Relaxed point defects in Ga12As2SbP9 (Cm)

Each is one defect in a periodic cell, named by the atoms that it adds and removes. Nearby atoms may have rearranged, and its site needn't be the most stable one. Unless it was free, the lattice is the bulk crystal's, which may come from another functional.

One interstitial As atom (As7Ga36P27Sb3, charge -1), relaxed in r2SCAN+rVV10:
73
Lattice="0 11.6763 0 10.1173 5.8381 -0.0027 0.0034 0 -12.8572" pbc="T T T"
Ga 5.564 5.826 -12.825
P 5.695 13.84 -10.673
As 2.267 3.904 -10.466
P 5.531 9.756 -10.513
As 2.379 11.73 -10.472
Sb 9.113 15.609 -10.458
P 5.557 5.874 -10.445
As 2.279 7.793 -10.44
Sb 8.944 7.82 -10.418
Sb 8.944 11.682 -10.441
Ga 4.708 11.908 -9.89
Ga 4.525 3.924 -9.665
Ga 4.523 7.815 -9.598
Ga 1.223 1.934 -9.518
Ga 1.207 5.843 -9.508
Ga 7.687 5.81 -9.521
Ga 7.599 9.762 -9.465
Ga 7.735 13.702 -9.531
Ga 1.363 9.789 -9.443
P 5.633 11.937 -7.798
As 3.839 10.597 -7.424
P 4.436 3.84 -7.279
P 1.11 1.896 -7.167
P 1.063 5.767 -7.17
P 7.817 5.79 -7.173
P 4.471 7.499 -7.229
P 7.882 13.678 -7.187
P 1.068 9.649 -7.129
P 7.705 9.656 -7.129
Ga 8.946 7.761 -6.456
Ga 8.887 11.634 -6.483
Ga 2.216 3.842 -6.414
Ga 5.581 5.669 -6.421
Ga 2.229 7.692 -6.416
Ga 5.625 13.726 -6.444
Ga 8.991 15.55 -6.444
Ga 2.095 11.63 -6.264
Ga 5.498 9.368 -6.245
P 5.579 5.785 -4.057
P 8.983 7.736 -4.083
P 8.976 11.635 -4.111
P 5.557 13.586 -4.087
P 8.984 15.543 -4.082
P 2.226 3.858 -4.04
P 2.242 7.751 -4.035
P 5.577 9.64 -3.944
P 2.204 11.658 -3.942
Ga 7.835 13.588 -3.407
Ga 1.105 5.816 -3.279
Ga 7.832 5.798 -3.336
Ga 7.856 9.683 -3.344
Ga 1.087 1.934 -3.227
Ga 4.467 3.868 -3.246
Ga 4.463 7.704 -3.179
Ga 1.103 9.685 -3.24
Ga 4.478 11.634 -3.239
As 7.878 13.629 -0.991
P 1.139 1.95 -0.867
P 4.44 3.928 -0.881
P 1.138 5.84 -0.895
As 7.824 5.834 -0.913
P 1.171 9.732 -0.878
As 7.842 9.721 -0.926
P 4.464 7.755 -0.806
P 4.507 11.695 -0.848
Ga 9.025 11.672 -0.164
Ga 9.056 15.572 -0.168
Ga 2.219 3.896 -0.072
Ga 9.029 7.778 -0.135
Ga 2.263 11.692 -0.076
Ga 5.608 13.707 -0.14
Ga 2.227 7.78 -0.049
Ga 5.571 9.711 -0.017

One interstitial As atom (As7Ga36P27Sb3, charge -3), relaxed in r2SCAN+rVV10:
73
Lattice="0 11.6763 0 10.1173 5.8381 -0.0027 0.0034 0 -12.8572" pbc="T T T"
Ga 2.783 8.524 -12.63
Ga 4.857 9.713 -12.58
As 2.319 3.878 -10.514
P 5.537 5.885 -10.475
Sb 9.006 7.794 -10.539
As 2.336 11.681 -10.511
Sb 9.007 11.69 -10.541
P 5.621 13.633 -10.461
Sb 9.016 15.583 -10.487
As 2.269 7.79 -10.378
P 5.583 9.752 -10.355
Ga 4.563 3.908 -9.663
Ga 1.254 1.931 -9.558
Ga 7.681 5.861 -9.578
Ga 4.519 7.815 -9.554
Ga 4.566 11.709 -9.608
Ga 1.225 5.797 -9.535
Ga 7.744 9.749 -9.548
Ga 1.259 9.761 -9.494
Ga 7.743 13.628 -9.52
P 4.549 3.908 -7.269
P 1.177 1.944 -7.197
P 1.199 5.827 -7.19
P 7.85 5.854 -7.216
P 4.543 7.81 -7.193
P 7.892 9.747 -7.208
P 1.18 9.766 -7.162
P 4.531 11.722 -7.242
P 7.883 13.635 -7.186
Ga 9.016 7.79 -6.451
Ga 9.045 11.684 -6.458
Ga 2.324 3.879 -6.423
Ga 5.622 5.847 -6.383
Ga 2.297 7.799 -6.409
Ga 5.648 9.788 -6.414
Ga 2.316 11.698 -6.384
Ga 5.637 13.649 -6.409
Ga 9.021 15.598 -6.446
P 2.325 3.854 -4.068
P 2.267 7.76 -4.066
P 9.028 7.768 -4.094
P 5.62 9.712 -4.089
P 9.031 11.676 -4.118
P 5.636 13.613 -4.052
P 9.033 15.579 -4.09
P 5.604 5.817 -4.034
P 2.323 11.661 -4.031
Ga 7.901 13.623 -3.354
Ga 1.167 1.929 -3.297
Ga 1.145 5.779 -3.309
Ga 7.862 5.835 -3.302
Ga 1.174 9.709 -3.283
Ga 7.891 9.738 -3.344
Ga 4.548 3.868 -3.178
Ga 4.584 11.64 -3.213
Ga 4.466 7.723 -3.086
As 5.898 8.128 -1.123
P 1.33 5.736 -0.986
P 3.352 6.712 -1.024
P 1.166 1.941 -0.946
As 7.858 5.762 -0.883
P 1.212 9.804 -0.931
As 7.896 9.8 -0.943
As 7.951 13.591 -0.929
P 4.581 3.769 -0.807
P 4.525 11.733 -0.83
Ga 9.05 7.801 -0.291
Ga 9.258 11.644 -0.283
Ga 2.307 3.796 -0.152
Ga 2.263 11.747 -0.155
Ga 9.135 15.555 -0.222
Ga 5.41 5.904 -0.026
Ga 5.679 13.573 -0.004

One interstitial As atom (As7Ga36P27Sb3, charge +2, atomic moments summing to 0.6 μB), loosely relaxed in r2SCAN+rVV10:
73
Lattice="0 11.6763 0 10.1173 5.8381 -0.0027 0.0034 0 -12.8572" pbc="T T T"
Ga 5.591 9.74 -12.827
Ga 5.601 13.652 -12.832
As 2.333 4.006 -10.534
P 5.456 5.85 -10.502
As 2.318 7.709 -10.523
Sb 9.021 7.851 -10.473
As 2.407 11.693 -10.527
Sb 8.973 11.706 -10.478
Sb 9.009 15.571 -10.463
P 5.577 9.714 -10.433
P 5.588 13.657 -10.436
Ga 1.431 2.054 -9.576
Ga 4.525 3.889 -9.587
Ga 4.52 7.804 -9.582
Ga 1.415 9.661 -9.565
Ga 4.617 11.689 -9.589
Ga 1.201 5.847 -9.48
Ga 7.472 5.867 -9.494
Ga 7.665 9.784 -9.438
Ga 7.671 13.629 -9.434
As 9.972 5.885 -8.79
P 1.129 1.939 -7.193
P 4.464 3.885 -7.22
P 1.125 5.841 -7.151
P 4.472 7.807 -7.219
P 1.133 9.738 -7.187
P 4.51 11.688 -7.219
P 7.714 5.85 -7.128
P 7.81 9.761 -7.128
P 7.811 13.621 -7.124
Ga 2.259 3.915 -6.376
Ga 2.259 7.77 -6.371
Ga 8.938 7.81 -6.419
Ga 5.566 9.741 -6.369
Ga 2.295 11.679 -6.379
Ga 8.986 11.69 -6.393
Ga 5.568 13.634 -6.368
Ga 8.946 15.569 -6.419
Ga 5.469 5.838 -6.345
P 9.003 7.786 -4.067
P 9.004 15.585 -4.069
P 2.257 3.891 -4.02
P 5.555 5.849 -4.005
P 2.254 7.792 -4.015
P 5.586 9.732 -4.018
P 2.285 11.678 -4.02
P 8.992 11.681 -4.042
P 5.594 13.636 -4.016
Ga 7.833 5.847 -3.366
Ga 1.139 1.94 -3.283
Ga 1.125 5.842 -3.276
Ga 1.137 9.745 -3.277
Ga 7.847 9.726 -3.331
Ga 7.855 13.643 -3.334
Ga 4.491 3.889 -3.205
Ga 4.488 7.801 -3.2
Ga 4.525 11.685 -3.202
P 1.193 1.949 -0.909
P 1.17 5.852 -0.913
As 7.815 5.861 -0.931
As 7.853 9.741 -0.889
P 1.198 9.756 -0.902
As 7.862 13.665 -0.895
P 4.496 3.895 -0.828
P 4.497 7.815 -0.823
P 4.553 11.696 -0.818
Ga 9.081 7.767 -0.236
Ga 9.065 11.699 -0.203
Ga 9.087 15.634 -0.23
Ga 2.254 3.911 -0.138
Ga 2.258 7.791 -0.127
Ga 2.312 11.694 -0.139
Ga 5.544 5.855 -0.032

One interstitial As atom (As7Ga36P27Sb3, charge -2, atomic moments summing to 0.6 μB), relaxed in r2SCAN+rVV10:
73
Lattice="0 11.6763 0 10.1173 5.8381 -0.0027 0.0034 0 -12.8572" pbc="T T T"
Ga 5.683 13.567 -12.842
Ga 2.808 8.521 -12.668
Ga 4.946 9.702 -12.573
As 2.311 3.874 -10.516
P 5.527 5.871 -10.464
Sb 8.995 7.793 -10.526
As 2.338 11.685 -10.505
Sb 9.007 11.691 -10.531
P 5.619 13.625 -10.45
Sb 9.016 15.59 -10.47
As 2.283 7.803 -10.403
P 5.584 9.75 -10.33
Ga 4.551 3.892 -9.658
Ga 1.246 1.931 -9.554
Ga 7.674 5.86 -9.572
Ga 4.56 11.708 -9.588
Ga 1.235 5.807 -9.549
Ga 4.519 7.808 -9.548
Ga 7.748 9.749 -9.528
Ga 1.265 9.763 -9.5
Ga 7.742 13.628 -9.516
P 4.542 3.889 -7.271
P 1.175 1.946 -7.197
P 1.192 5.828 -7.203
P 7.851 5.856 -7.215
P 4.534 7.795 -7.19
P 7.877 9.749 -7.186
P 1.179 9.765 -7.169
P 4.529 11.707 -7.222
P 7.88 13.639 -7.182
Ga 9.016 7.794 -6.451
Ga 9.041 11.688 -6.462
Ga 2.319 3.882 -6.43
Ga 5.62 5.828 -6.411
Ga 2.284 7.797 -6.421
Ga 5.631 9.763 -6.398
Ga 2.309 11.697 -6.384
Ga 5.636 13.638 -6.404
Ga 9.023 15.6 -6.45
P 2.322 3.859 -4.073
P 5.621 5.795 -4.062
P 2.26 7.765 -4.078
P 9.027 7.777 -4.091
P 5.613 9.703 -4.059
P 9.029 11.681 -4.117
P 9.039 15.581 -4.089
P 2.316 11.666 -4.029
P 5.638 13.604 -4.047
Ga 7.903 13.628 -3.355
Ga 1.166 1.936 -3.3
Ga 1.146 5.783 -3.326
Ga 7.874 5.837 -3.321
Ga 1.177 9.715 -3.281
Ga 7.893 9.742 -3.338
Ga 4.547 3.863 -3.2
Ga 4.479 7.692 -3.151
Ga 4.569 11.645 -3.211
P 3.365 6.722 -1.086
As 5.947 8.025 -1.133
P 1.326 5.742 -0.997
P 1.168 1.951 -0.948
As 7.855 5.825 -0.898
P 1.208 9.827 -0.92
As 7.884 9.845 -0.935
As 7.942 13.625 -0.928
P 4.565 3.749 -0.82
P 4.536 11.72 -0.826
Ga 9.059 7.855 -0.27
Ga 9.256 11.694 -0.264
Ga 9.121 15.577 -0.187
Ga 2.297 3.8 -0.147
Ga 2.272 11.763 -0.142
Ga 5.381 5.831 -0.001

One interstitial Sb atom (As6Ga36P27Sb4, charge +1), loosely relaxed in r2SCAN+rVV10:
73
Lattice="0 11.6763 0 10.1173 5.8381 -0.0027 0.0034 0 -12.8572" pbc="T T T"
Ga 5.562 5.825 -12.827
Ga 5.553 9.723 -12.843
Ga 5.585 13.586 -12.815
As 2.368 3.809 -10.586
As 2.378 8.024 -10.611
Sb 8.931 7.846 -10.465
P 5.531 9.756 -10.462
As 2.237 11.719 -10.465
Sb 8.926 15.617 -10.463
P 5.525 5.833 -10.434
Sb 9.078 11.767 -10.398
P 5.58 13.557 -10.431
Ga 1.644 5.954 -9.844
Ga 4.571 3.838 -9.621
Ga 4.557 7.803 -9.603
Ga 4.472 11.661 -9.601
Ga 1.18 1.978 -9.506
Ga 7.646 5.894 -9.504
Ga 1.162 9.791 -9.509
Ga 7.609 9.793 -9.503
Ga 7.671 13.667 -9.462
Sb 0.109 4.65 -7.959
P 2.263 5.915 -7.536
P 4.636 3.761 -7.241
P 7.805 5.797 -7.172
P 4.481 7.746 -7.235
P 1.1 9.761 -7.173
P 4.458 11.648 -7.223
P 1.118 1.936 -7.147
P 7.585 9.612 -7.138
P 7.817 13.613 -7.144
Ga 2.489 3.775 -6.367
Ga 5.572 5.793 -6.416
Ga 8.908 7.739 -6.424
Ga 2.259 7.903 -6.365
Ga 5.421 9.675 -6.357
Ga 2.248 11.666 -6.364
Ga 5.62 13.524 -6.363
Ga 8.965 15.548 -6.412
Ga 8.662 11.614 -6.319
P 5.57 5.815 -4.056
P 8.981 7.763 -4.071
P 8.974 15.542 -4.06
P 2.282 3.868 -4.031
P 2.244 7.78 -4.021
P 5.55 9.719 -4.009
P 8.98 11.646 -4.028
P 2.253 11.653 -4.012
P 5.587 13.571 -4.008
Ga 1.116 1.918 -3.288
Ga 1.136 5.817 -3.301
Ga 7.825 5.819 -3.346
Ga 1.101 9.727 -3.271
Ga 7.82 9.698 -3.331
Ga 7.839 13.594 -3.298
Ga 4.526 3.864 -3.209
Ga 4.494 7.756 -3.215
Ga 4.474 11.653 -3.162
P 1.143 1.923 -0.923
P 1.196 5.808 -0.915
As 7.816 5.816 -0.918
P 1.135 9.741 -0.916
As 7.821 9.703 -0.899
As 7.856 13.576 -0.864
P 4.537 3.858 -0.832
P 4.502 7.766 -0.84
P 4.468 11.666 -0.79
Ga 2.291 3.835 -0.17
Ga 2.254 7.808 -0.19
Ga 9.038 7.754 -0.18
Ga 9.093 11.609 -0.184
Ga 9.036 15.554 -0.176
Ga 2.223 11.671 -0.074

One interstitial Sb atom (As6Ga36P27Sb4, charge +3), relaxed in r2SCAN+rVV10:
73
Lattice="0 11.6763 0 10.1173 5.8381 -0.0027 0.0034 0 -12.8572" pbc="T T T"
Ga 5.579 5.847 -12.851
Ga 5.573 13.625 -12.851
As 2.377 7.937 -10.584
As 2.372 11.508 -10.578
As 2.286 3.894 -10.479
P 5.542 5.838 -10.455
Sb 8.977 7.695 -10.516
P 5.46 9.734 -10.525
Sb 8.986 11.79 -10.511
P 5.533 13.621 -10.454
Sb 8.957 15.576 -10.492
Ga 1.391 1.684 -9.588
Ga 4.543 3.893 -9.578
Ga 1.394 6.084 -9.588
Ga 4.55 7.773 -9.602
Ga 7.503 9.738 -9.616
Ga 4.546 11.69 -9.594
Ga 7.626 5.794 -9.45
Ga 1.182 9.716 -9.497
Ga 7.62 13.686 -9.453
Sb 10.081 9.732 -8.716
P 1.179 1.902 -7.171
P 4.528 3.895 -7.22
P 1.181 5.867 -7.174
P 4.514 7.777 -7.24
P 1.145 9.722 -7.172
P 7.827 9.729 -7.176
P 4.516 11.689 -7.239
P 7.818 5.817 -7.143
P 7.817 13.655 -7.145
Ga 2.344 3.888 -6.356
Ga 5.587 5.837 -6.369
Ga 8.972 7.718 -6.385
Ga 2.322 7.845 -6.367
Ga 5.52 9.726 -6.393
Ga 2.314 11.603 -6.367
Ga 8.974 11.752 -6.384
Ga 5.587 13.63 -6.366
Ga 9.002 15.573 -6.413
P 9.016 7.774 -4.053
P 5.602 9.727 -4.051
P 9.014 11.679 -4.052
P 9.006 15.563 -4.069
P 2.279 3.885 -4.014
P 5.591 5.829 -4.024
P 2.284 7.781 -4.024
P 2.278 11.661 -4.023
P 5.589 13.623 -4.022
Ga 7.861 9.726 -3.367
Ga 1.154 1.936 -3.289
Ga 1.153 5.835 -3.288
Ga 7.85 5.828 -3.35
Ga 1.13 9.72 -3.291
Ga 7.849 13.625 -3.343
Ga 4.511 3.888 -3.193
Ga 4.521 7.775 -3.223
Ga 4.517 11.676 -3.225
P 1.188 1.945 -0.916
P 1.18 5.843 -0.915
As 7.838 5.85 -0.917
P 1.156 9.732 -0.935
As 7.829 9.741 -0.935
P 4.505 11.687 -0.851
As 7.833 13.637 -0.91
P 4.501 3.898 -0.802
P 4.506 7.78 -0.849
Ga 9.073 7.808 -0.271
Ga 9.065 11.675 -0.261
Ga 2.261 7.801 -0.186
Ga 2.263 11.659 -0.182
Ga 9.056 15.58 -0.215
Ga 2.25 3.896 -0.133
Ga 5.552 9.735 -0.059

One interstitial Sb atom (As6Ga36P27Sb4, charge -1), loosely relaxed in r2SCAN+rVV10:
73
Lattice="0 11.6763 0 10.1173 5.8381 -0.0027 0.0034 0 -12.8572" pbc="T T T"
Ga 5.552 5.82 -12.795
Ga 5.574 9.718 -12.802
Ga 5.544 13.596 -12.768
As 2.476 8.177 -10.736
As 2.264 3.986 -10.565
P 5.528 5.84 -10.401
Sb 8.957 7.794 -10.405
P 5.636 9.78 -10.421
Sb 9.091 11.735 -10.417
As 2.224 11.819 -10.418
P 5.51 13.617 -10.391
Sb 8.943 15.565 -10.444
Ga 1.486 6.219 -9.881
Ga 4.45 3.895 -9.574
Ga 4.586 7.836 -9.601
Ga 4.48 11.651 -9.597
Ga 7.657 5.836 -9.478
Ga 1.201 9.829 -9.523
Ga 7.644 13.601 -9.496
Ga 1.186 2.124 -9.409
Ga 7.739 9.793 -9.443
P 2.474 6.076 -7.824
Sb 0.457 4.691 -7.508
P 4.396 3.808 -7.18
P 4.594 7.832 -7.229
P 1.081 9.62 -7.188
P 4.487 11.609 -7.208
P 1.144 1.606 -7.1
P 7.76 5.769 -7.147
P 7.769 9.647 -7.104
P 7.729 13.613 -7.15
Ga 5.501 5.782 -6.419
Ga 8.966 7.688 -6.419
Ga 2.341 7.839 -6.435
Ga 5.596 9.711 -6.357
Ga 2.28 11.437 -6.375
Ga 5.507 13.585 -6.377
Ga 8.928 15.516 -6.437
Ga 8.747 11.701 -6.287
Ga 2.261 3.473 -6.183
P 2.244 7.733 -4.068
P 8.982 7.75 -4.052
P 8.96 15.531 -4.074
P 5.556 5.785 -4.046
P 5.564 9.698 -3.999
P 2.257 11.603 -4.014
P 8.941 11.658 -3.978
P 5.554 13.56 -4.002
P 2.265 3.8 -3.896
Ga 1.109 5.791 -3.296
Ga 7.818 5.811 -3.339
Ga 1.096 9.686 -3.291
Ga 7.821 9.685 -3.295
Ga 7.801 13.606 -3.289
Ga 1.102 1.855 -3.225
Ga 4.516 3.838 -3.154
Ga 4.491 7.734 -3.226
Ga 4.47 11.624 -3.145
P 1.138 1.903 -0.87
P 1.16 5.837 -0.919
As 7.809 5.839 -0.9
P 4.521 7.767 -0.853
P 1.11 9.748 -0.94
As 7.836 9.73 -0.874
As 7.796 13.618 -0.873
P 4.504 3.867 -0.786
P 4.461 11.651 -0.765
Ga 2.261 7.832 -0.25
Ga 9.017 15.562 -0.16
Ga 2.246 3.86 -0.132
Ga 9.033 7.775 -0.126
Ga 9.049 11.687 -0.145
Ga 2.217 11.649 -0.018

One interstitial Sb atom (As6Ga36P27Sb4, charge -3), loosely relaxed in r2SCAN+rVV10:
73
Lattice="0 11.6763 0 10.1173 5.8381 -0.0027 0.0034 0 -12.8572" pbc="T T T"
Ga 5.545 9.731 -12.816
As 2.356 3.972 -10.556
P 5.573 5.853 -10.51
Sb 9.066 7.711 -10.512
As 2.256 7.845 -10.477
Sb 8.989 11.596 -10.458
As 2.277 11.702 -10.479
P 5.552 13.578 -10.483
Sb 8.977 15.525 -10.487
P 5.567 9.704 -10.435
Ga 4.605 3.896 -9.668
Ga 4.506 7.759 -9.638
Ga 4.512 11.64 -9.602
Ga 7.68 13.561 -9.56
Ga 7.662 5.792 -9.509
Ga 1.263 5.855 -9.542
Ga 7.714 9.604 -9.517
Ga 1.394 2.057 -9.435
Ga 1.205 9.782 -9.438
Sb 0.043 0.795 -7.499
P 2.68 2.419 -7.411
P 4.512 3.774 -7.338
P 4.499 7.706 -7.255
P 7.684 5.647 -7.194
P 1.104 5.852 -7.211
P 7.77 9.779 -7.178
P 4.528 11.565 -7.23
P 7.814 13.587 -7.235
P 1.194 9.586 -7.115
Ga 5.495 5.702 -6.453
Ga 8.947 11.711 -6.517
Ga 5.608 13.559 -6.481
Ga 8.973 15.482 -6.514
Ga 2.275 7.681 -6.435
Ga 5.568 9.645 -6.434
Ga 2.295 11.766 -6.416
Ga 1.416 3.814 -6.163
Ga 9.408 8.555 -6.092
P 5.531 5.818 -4.078
P 2.246 7.767 -4.056
P 5.539 9.706 -4.06
P 8.974 11.667 -4.125
P 5.564 13.606 -4.092
P 8.983 15.551 -4.131
P 2.217 3.906 -3.967
P 8.947 7.813 -3.968
P 2.238 11.72 -4.044
Ga 7.797 5.812 -3.449
Ga 7.833 13.611 -3.392
Ga 4.472 3.877 -3.252
Ga 1.094 5.851 -3.262
Ga 1.124 9.744 -3.342
Ga 7.788 9.756 -3.334
Ga 1.095 1.966 -3.206
Ga 4.468 7.76 -3.214
Ga 4.465 11.669 -3.234
As 7.803 5.835 -1.001
As 7.819 13.638 -0.951
P 1.118 1.961 -0.854
P 4.475 3.875 -0.861
P 1.13 5.876 -0.903
P 1.152 9.748 -0.947
As 7.784 9.79 -0.924
P 4.47 7.782 -0.83
P 4.463 11.668 -0.836
Ga 8.955 7.808 -0.206
Ga 9.027 11.705 -0.16
Ga 9.038 15.591 -0.204
Ga 2.229 3.927 -0.119
Ga 2.223 7.814 -0.078
Ga 2.224 11.685 -0.07
Ga 5.557 5.824 -0.019
Ga 5.552 13.608 -0.001

One interstitial Sb atom (As6Ga36P27Sb4, charge +2, atomic moments summing to 0.5 μB), relaxed in r2SCAN+rVV10:
73
Lattice="0 11.6763 0 10.1173 5.8381 -0.0027 0.0034 0 -12.8572" pbc="T T T"
Ga 5.597 5.847 -12.85
Ga 5.587 13.616 -12.845
As 2.349 7.923 -10.57
As 2.347 11.555 -10.554
As 2.373 3.896 -10.529
P 5.574 5.845 -10.457
Sb 8.986 7.756 -10.497
P 5.458 9.723 -10.521
Sb 8.999 11.761 -10.504
P 5.57 13.592 -10.452
Sb 8.965 15.595 -10.487
Ga 1.405 1.794 -9.599
Ga 4.593 3.883 -9.617
Ga 1.436 6.008 -9.606
Ga 4.534 7.762 -9.613
Ga 7.492 9.767 -9.566
Ga 4.536 11.676 -9.596
Ga 7.662 5.838 -9.464
Ga 1.192 9.732 -9.499
Ga 7.661 13.676 -9.47
Sb 10.063 9.779 -8.614
P 1.175 1.902 -7.178
P 4.535 3.882 -7.244
P 1.186 5.873 -7.168
P 4.479 7.756 -7.246
P 1.139 9.719 -7.171
P 4.488 11.675 -7.236
P 7.817 13.639 -7.157
P 7.815 5.817 -7.15
P 7.703 9.728 -7.147
Ga 2.349 3.881 -6.366
Ga 5.577 5.83 -6.385
Ga 8.942 7.744 -6.403
Ga 2.309 7.837 -6.369
Ga 5.461 9.697 -6.357
Ga 2.291 11.613 -6.362
Ga 8.944 11.707 -6.419
Ga 5.579 13.608 -6.386
Ga 8.994 15.563 -6.427
P 9.009 7.784 -4.065
P 9.015 11.668 -4.074
P 9.003 15.562 -4.078
P 2.29 3.881 -4.017
P 5.593 5.837 -4.036
P 2.274 7.779 -4.025
P 5.565 9.727 -4.019
P 2.267 11.662 -4.016
P 5.593 13.608 -4.037
Ga 7.854 5.834 -3.355
Ga 7.84 9.73 -3.373
Ga 7.854 13.615 -3.355
Ga 1.147 1.94 -3.285
Ga 1.15 5.828 -3.29
Ga 1.125 9.72 -3.283
Ga 4.532 3.884 -3.211
Ga 4.507 7.771 -3.211
Ga 4.502 11.676 -3.21
P 1.196 1.952 -0.912
P 1.192 5.836 -0.919
As 7.855 5.859 -0.922
P 1.161 9.734 -0.928
As 7.826 9.744 -0.939
As 7.846 13.631 -0.919
P 4.543 3.894 -0.829
P 4.503 7.773 -0.84
P 4.5 11.689 -0.839
Ga 9.076 11.669 -0.253
Ga 2.258 7.799 -0.169
Ga 9.079 7.82 -0.248
Ga 2.262 11.663 -0.151
Ga 9.058 15.58 -0.21
Ga 2.299 3.898 -0.149
Ga 5.551 9.733 -0.048

One interstitial Sb atom (As6Ga36P27Sb4, charge -2, atomic moments summing to 0.5 μB), loosely relaxed in r2SCAN+rVV10:
73
Lattice="0 11.6763 0 10.1173 5.8381 -0.0027 0.0034 0 -12.8572" pbc="T T T"
Ga 5.551 9.724 -12.822
As 2.382 4.032 -10.576
P 5.562 5.865 -10.513
As 2.248 7.853 -10.474
Sb 8.989 11.611 -10.46
As 2.302 11.691 -10.494
P 5.559 13.577 -10.487
Sb 8.971 15.539 -10.499
Sb 9.07 7.74 -10.446
P 5.571 9.695 -10.438
Ga 4.625 3.895 -9.68
Ga 4.495 7.764 -9.634
Ga 4.531 11.636 -9.609
Ga 7.684 13.575 -9.56
Ga 1.483 2.087 -9.525
Ga 7.641 5.784 -9.51
Ga 1.248 5.875 -9.522
Ga 7.701 9.647 -9.501
Ga 1.194 9.792 -9.455
Sb 0.019 0.785 -7.607
P 2.641 2.396 -7.434
P 4.488 3.763 -7.348
P 4.479 7.714 -7.253
P 7.652 5.642 -7.197
P 1.093 5.874 -7.193
P 7.767 9.779 -7.17
P 4.543 11.559 -7.235
P 7.802 13.581 -7.234
P 1.152 9.628 -7.123
Ga 8.936 11.709 -6.495
Ga 5.604 13.557 -6.472
Ga 8.929 15.478 -6.498
Ga 5.461 5.71 -6.442
Ga 2.264 7.719 -6.41
Ga 5.572 9.634 -6.418
Ga 2.32 11.74 -6.441
Ga 1.394 3.816 -6.153
Ga 9.402 8.522 -6.11
P 5.529 5.82 -4.069
P 2.234 11.711 -4.058
P 8.971 11.656 -4.11
P 5.567 13.601 -4.089
P 8.974 15.539 -4.119
P 2.22 3.899 -3.968
P 2.241 7.771 -4.04
P 8.953 7.792 -3.974
P 5.553 9.701 -4.05
Ga 7.796 5.805 -3.427
Ga 7.829 13.598 -3.379
Ga 4.478 3.874 -3.251
Ga 1.092 5.846 -3.261
Ga 1.116 9.741 -3.332
Ga 7.804 9.734 -3.312
Ga 1.096 1.96 -3.207
Ga 4.465 7.765 -3.209
Ga 4.467 11.663 -3.244
As 7.814 5.845 -0.976
P 1.149 1.956 -0.852
P 4.491 3.878 -0.863
P 1.131 5.873 -0.903
P 1.151 9.749 -0.944
As 7.806 9.759 -0.895
As 7.818 13.629 -0.944
P 4.464 7.783 -0.827
P 4.475 11.661 -0.847
Ga 9.012 7.792 -0.178
Ga 9.029 11.697 -0.162
Ga 9.036 15.585 -0.212
Ga 2.246 3.933 -0.139
Ga 2.218 7.813 -0.079
Ga 2.242 11.672 -0.083
Ga 5.558 5.832 -0.022
Ga 5.553 13.603 -0.006

One interstitial Ga atom (As6Ga37P27Sb3, charge +3), relaxed in r2SCAN+rVV10:
73
Lattice="0 11.6763 0 10.1173 5.8381 -0.0027 0.0034 0 -12.8572" pbc="T T T"
Ga 5.554 9.791 -12.818
Ga 5.565 13.634 -12.819
Ga 7.785 5.789 -11.604
As 2.291 3.909 -10.465
As 2.288 7.748 -10.477
Sb 9.005 11.632 -10.455
As 2.304 11.684 -10.495
P 5.61 5.845 -10.413
Sb 8.994 7.82 -10.445
P 5.527 9.766 -10.445
P 5.547 13.616 -10.448
Sb 9.028 15.463 -10.406
Ga 4.535 3.859 -9.615
Ga 4.524 7.836 -9.616
Ga 4.514 11.699 -9.585
Ga 1.306 1.93 -9.51
Ga 1.238 5.828 -9.466
Ga 1.347 9.742 -9.506
Ga 7.612 9.751 -9.49
Ga 7.634 13.529 -9.494
Ga 7.724 5.791 -9.152
P 1.165 1.958 -7.179
P 4.509 3.91 -7.242
P 4.504 7.812 -7.242
P 1.179 9.746 -7.178
P 7.824 9.758 -7.169
P 4.505 11.703 -7.221
P 7.832 13.63 -7.172
P 1.152 5.849 -7.145
P 7.852 5.854 -6.913
Ga 2.281 3.905 -6.404
Ga 5.513 5.862 -6.381
Ga 2.279 7.79 -6.399
Ga 9.039 7.871 -6.431
Ga 5.584 9.755 -6.4
Ga 2.282 11.696 -6.387
Ga 8.999 11.694 -6.438
Ga 5.592 13.647 -6.398
Ga 9.052 15.514 -6.435
P 9.017 7.824 -4.071
P 9.001 11.674 -4.075
P 9.038 15.519 -4.077
P 2.26 3.894 -4.035
P 5.533 5.856 -4.022
P 2.261 7.785 -4.032
P 5.573 9.75 -4.043
P 2.268 11.686 -4.024
P 5.584 13.636 -4.039
Ga 7.848 5.823 -3.677
Ga 7.822 9.752 -3.359
Ga 7.837 13.603 -3.357
Ga 1.153 1.95 -3.272
Ga 1.132 5.838 -3.279
Ga 1.165 9.738 -3.276
Ga 4.482 3.881 -3.216
Ga 4.483 7.828 -3.215
Ga 4.499 11.696 -3.214
As 7.827 5.905 -1.131
P 1.19 1.966 -0.895
P 1.158 5.852 -0.908
P 1.198 9.759 -0.896
As 7.788 9.814 -0.926
As 7.809 13.633 -0.918
P 4.46 3.874 -0.824
P 4.447 7.873 -0.823
P 4.487 11.715 -0.828
Ga 9.069 7.907 -0.302
Ga 9.082 15.548 -0.312
Ga 5.421 5.878 -0.151
Ga 9.064 11.712 -0.167
Ga 2.224 3.925 -0.064
Ga 2.213 7.783 -0.075
Ga 2.262 11.706 -0.083
